Relaxed structures from a DFT study of Zr-Al divacancy in ZrAl (Cmcm)

They can include metastable forms and reference structures, such as a clean host or a free molecule. Learned potentials proposed many of the starting structures, and made any amorphous part.

A periodic cell (47 Al and 47 Zr atoms), relaxed in r2SCAN:
94
Lattice="-10.1082 0 8.5506 -10.1082 0 -8.5506 0 -10.9038 8.5506" pbc="T T T"
Zr -10.073 -1.719 -5.249
Al -10.101 -6.21 -3.215
Zr -11.768 -3.688 -3.194
Zr -8.416 -3.714 -3.208
Al -15.121 -0.771 -3.202
Al -11.904 -0.78 -3.2
Al -4.994 -0.795 -3.172
Al -6.644 -2.051 -1.18
Zr -9.991 -1.621 -1.165
Zr -11.768 -7.188 -1.069
Zr -8.431 -7.196 -1.08
Al -6.727 -4.761 -1.082
Al -13.49 -4.696 -1.074
Al -10.089 -4.631 -1.078
Zr -16.868 -1.72 -1.096
Zr -13.532 -1.772 -1.011
Zr -3.368 -1.745 -1.02
Al -8.186 -0.742 0.928
Zr -5.048 -3.725 1.04
Zr -8.395 -3.647 1.004
Al -11.762 -0.793 1.02
Al -5.254 -0.804 1.006
Zr -10.093 -9.147 1.068
Al -13.48 -6.247 1.057
Al -10.076 -6.206 1.067
Al -6.758 -6.229 1.081
Zr -15.165 -3.707 1.073
Zr -11.785 -3.712 1.05
Al -18.53 -0.773 1.103
Al -15.26 -0.782 1.111
Al -1.598 -0.775 1.092
Zr -10.028 -1.733 3.112
Zr -3.42 -1.723 3.12
Al -11.751 -10.125 3.233
Zr -15.169 -7.193 3.194
Zr -11.786 -7.188 3.202
Zr -8.42 -7.232 3.232
Zr -5.068 -7.199 3.223
Al -16.842 -4.665 3.217
Al -13.466 -4.668 3.196
Al -10.077 -4.668 3.188
Al -6.759 -4.667 3.189
Al -3.359 -4.67 3.21
Zr -13.473 -1.717 3.188
Al -8.442 -10.155 3.27
Zr -16.917 -1.728 3.302
Zr -6.753 -1.739 3.299
Zr -16.859 -9.188 5.333
Zr -3.34 -9.195 5.29
Zr -13.516 -9.132 5.305
Al -16.847 -6.246 5.327
Al -13.479 -6.219 5.335
Al -10.102 -6.236 5.337
Al -6.758 -6.22 5.336
Al -3.358 -6.232 5.345
Zr -15.154 -3.717 5.35
Zr -11.775 -3.72 5.335
Zr -8.427 -3.704 5.347
Zr -5.067 -3.712 5.338
Al -11.733 -0.793 5.323
Al -8.477 -0.757 5.337
Zr -10.11 -9.201 5.425
Zr -6.804 -9.152 5.415
Al -18.539 -10.132 7.487
Al -15.167 -10.128 7.494
Al -11.903 -10.142 7.478
Al -4.946 -10.1 7.484
Al -1.667 -10.138 7.482
Zr -15.164 -7.199 7.485
Zr -11.777 -7.208 7.465
Zr -8.421 -7.168 7.473
Zr -5.097 -7.197 7.464
Al -13.457 -4.69 7.475
Al -10.101 -4.683 7.486
Al -6.747 -4.657 7.481
Zr -10.079 -1.756 7.493
Zr -10.025 -9.232 9.479
Zr -16.874 -9.159 9.622
Zr -6.758 -9.089 9.595
Al -13.469 -6.243 9.623
Al -10.114 -6.245 9.616
Al -6.744 -6.193 9.619
Zr -11.801 -3.704 9.613
Zr -8.422 -3.7 9.635
Zr -13.518 -9.191 9.681
Zr -3.363 -9.213 9.654
Al -11.685 -10.138 11.705
Al -8.423 -10.128 11.717
Al -5.112 -10.141 11.734
Zr -8.421 -7.192 11.744
Al -10.122 -4.675 11.75
Al -15.272 -10.132 11.807
Zr -11.792 -7.211 11.759
Zr -10.102 -9.139 13.903

A periodic cell (47 Al and 47 Zr atoms), relaxed in r2SCAN:
94
Lattice="-10.1082 0 8.5506 -10.1082 0 -8.5506 0 -10.9038 8.5506" pbc="T T T"
Zr -10.036 -1.734 -5.22
Al -10.075 -6.213 -3.192
Zr -11.778 -3.723 -3.157
Zr -8.42 -3.679 -3.203
Al -15.138 -0.765 -3.199
Al -11.867 -0.792 -3.185
Al -5.257 -0.812 -3.079
Al -8.202 -0.743 -3.038
Zr -11.75 -7.179 -1.049
Zr -8.418 -7.211 -1.049
Al -13.503 -4.708 -1.049
Al -10.05 -4.655 -1.049
Al -6.745 -4.67 -1.049
Zr -13.519 -1.783 -1.049
Zr -16.839 -1.71 -1.049
Zr -10.138 -1.688 -1.049
Zr -3.302 -1.732 -1.049
Al -8.203 -0.743 0.94
Al -5.258 -0.813 0.981
Zr -10.082 -9.139 1.089
Al -13.47 -6.249 1.083
Al -10.075 -6.213 1.094
Al -6.746 -6.22 1.087
Zr -15.147 -3.704 1.104
Zr -11.778 -3.723 1.059
Zr -8.419 -3.679 1.104
Zr -5.02 -3.737 1.103
Al -18.561 -0.767 1.099
Al -15.138 -0.765 1.1
Al -11.867 -0.792 1.087
Al -1.582 -0.777 1.111
Zr -10.036 -1.734 3.122
Zr -3.407 -1.715 3.144
Zr -15.159 -7.186 3.231
Zr -11.78 -7.206 3.221
Zr -8.408 -7.199 3.24
Zr -5.051 -7.186 3.221
Al -16.84 -4.667 3.237
Al -13.437 -4.672 3.217
Al -10.12 -4.677 3.232
Al -6.732 -4.667 3.215
Al -3.328 -4.672 3.236
Zr -16.857 -1.741 3.179
Al -11.714 -10.136 3.259
Al -8.41 -10.139 3.273
Zr -13.515 -1.715 3.308
Zr -6.749 -1.741 3.273
Zr -3.348 -9.209 5.312
Zr -13.496 -9.145 5.309
Zr -15.129 -3.736 5.35
Zr -5.039 -3.704 5.348
Al -11.69 -0.777 5.342
Zr -16.851 -9.175 5.359
Zr -6.74 -9.088 5.375
Al -16.855 -6.22 5.366
Al -13.459 -6.227 5.366
Al -10.1 -6.249 5.365
Al -6.727 -6.191 5.357
Al -3.361 -6.249 5.37
Zr -11.791 -3.707 5.375
Zr -8.418 -3.714 5.361
Al -8.453 -0.767 5.353
Zr -10.055 -9.235 5.472
Al -18.531 -10.136 7.501
Al -15.138 -10.119 7.501
Al -11.908 -10.148 7.501
Al -4.921 -10.093 7.502
Al -1.666 -10.125 7.502
Zr -15.166 -7.19 7.501
Zr -11.761 -7.221 7.501
Zr -5.092 -7.197 7.501
Zr -8.389 -7.138 7.502
Al -13.476 -4.68 7.501
Al -10.091 -4.689 7.501
Al -6.718 -4.641 7.502
Zr -10.086 -1.763 7.501
Zr -10.056 -9.235 9.531
Zr -16.851 -9.176 9.644
Zr -6.74 -9.088 9.628
Al -13.459 -6.227 9.637
Al -10.1 -6.249 9.638
Al -6.727 -6.191 9.646
Zr -11.791 -3.707 9.628
Zr -8.418 -3.715 9.643
Zr -3.347 -9.208 9.691
Zr -13.496 -9.145 9.693
Al -11.714 -10.136 11.744
Al -8.41 -10.138 11.729
Al -5.111 -10.146 11.743
Al -15.219 -10.146 11.81
Zr -11.78 -7.207 11.782
Zr -8.408 -7.199 11.763
Al -10.12 -4.677 11.771
Zr -10.083 -9.139 13.914

A periodic cell (47 Al and 47 Zr atoms), relaxed in r2SCAN:
94
Lattice="-10.1082 0 8.5506 -10.1082 0 -8.5506 0 -10.9038 8.5506" pbc="T T T"
Zr -10.097 -1.726 -5.311
Al -10.096 -6.207 -3.211
Zr -11.751 -3.678 -3.197
Zr -8.417 -3.679 -3.185
Al -15.184 -0.779 -3.217
Al -11.847 -0.781 -3.201
Al -5.048 -0.79 -3.178
Zr -11.782 -7.19 -1.071
Zr -8.422 -7.181 -1.071
Al -13.483 -4.681 -1.071
Al -10.073 -4.65 -1.071
Al -6.731 -4.734 -1.071
Al -6.669 -1.954 -1.074
Zr -13.501 -1.76 -1.07
Zr -16.879 -1.725 -1.071
Zr -10.082 -1.693 -1.074
Zr -3.37 -1.729 -1.071
Zr -8.417 -3.676 1.041
Al -5.051 -0.79 1.035
Zr -10.101 -9.144 1.076
Al -13.46 -6.234 1.066
Al -10.095 -6.207 1.069
Al -6.741 -6.222 1.073
Zr -15.188 -3.716 1.071
Zr -11.751 -3.678 1.055
Zr -5.071 -3.689 1.051
Al -18.549 -0.756 1.077
Al -15.186 -0.779 1.075
Al -11.843 -0.782 1.057
Al -1.643 -0.782 1.069
Al -8.43 -10.172 3.231
Al -11.779 -10.127 3.214
Zr -15.175 -7.188 3.186
Zr -11.785 -7.196 3.217
Zr -8.414 -7.21 3.198
Zr -5.067 -7.187 3.222
Al -16.868 -4.662 3.223
Al -13.461 -4.67 3.199
Al -10.092 -4.675 3.206
Al -6.762 -4.661 3.185
Al -3.352 -4.67 3.209
Zr -16.873 -1.733 3.197
Zr -13.497 -1.744 3.228
Zr -10.097 -1.727 3.17
Zr -6.764 -1.734 3.214
Zr -3.39 -1.744 3.178
Zr -16.856 -9.166 5.341
Zr -13.506 -9.154 5.332
Zr -6.757 -9.099 5.284
Al -10.074 -6.258 5.347
Al -16.848 -6.222 5.335
Al -13.489 -6.221 5.338
Al -6.768 -6.202 5.34
Al -3.352 -6.234 5.342
Zr -8.424 -3.678 5.325
Zr -5.08 -3.717 5.336
Al -11.752 -0.782 5.339
Al -8.441 -0.756 5.332
Zr -10.068 -9.239 5.382
Zr -3.384 -9.2 5.374
Zr -15.179 -3.689 5.357
Zr -11.77 -3.723 5.355
Al -8.251 -10.303 7.479
Al -18.546 -10.117 7.48
Al -15.171 -10.136 7.48
Al -11.839 -10.135 7.479
Al -5.163 -10.112 7.479
Al -1.628 -10.136 7.48
Zr -8.399 -7.282 7.479
Zr -15.166 -7.204 7.48
Zr -11.786 -7.199 7.479
Zr -5.066 -7.171 7.479
Al -13.48 -4.675 7.479
Al -10.058 -4.708 7.479
Al -6.774 -4.669 7.479
Zr -10.074 -1.762 7.48
Zr -16.856 -9.166 9.618
Zr -13.506 -9.154 9.627
Zr -10.067 -9.239 9.576
Zr -3.385 -9.2 9.585
Al -10.074 -6.259 9.612
Al -13.489 -6.221 9.62
Al -6.767 -6.201 9.618
Zr -11.77 -3.723 9.603
Zr -8.424 -3.678 9.634
Zr -6.757 -9.098 9.675
Al -8.429 -10.173 11.728
Al -11.779 -10.128 11.744
Al -5.085 -10.138 11.741
Zr -11.785 -7.197 11.742
Al -15.192 -10.137 11.768
Zr -8.413 -7.209 11.761
Al -10.094 -4.676 11.753
Zr -10.101 -9.144 13.883
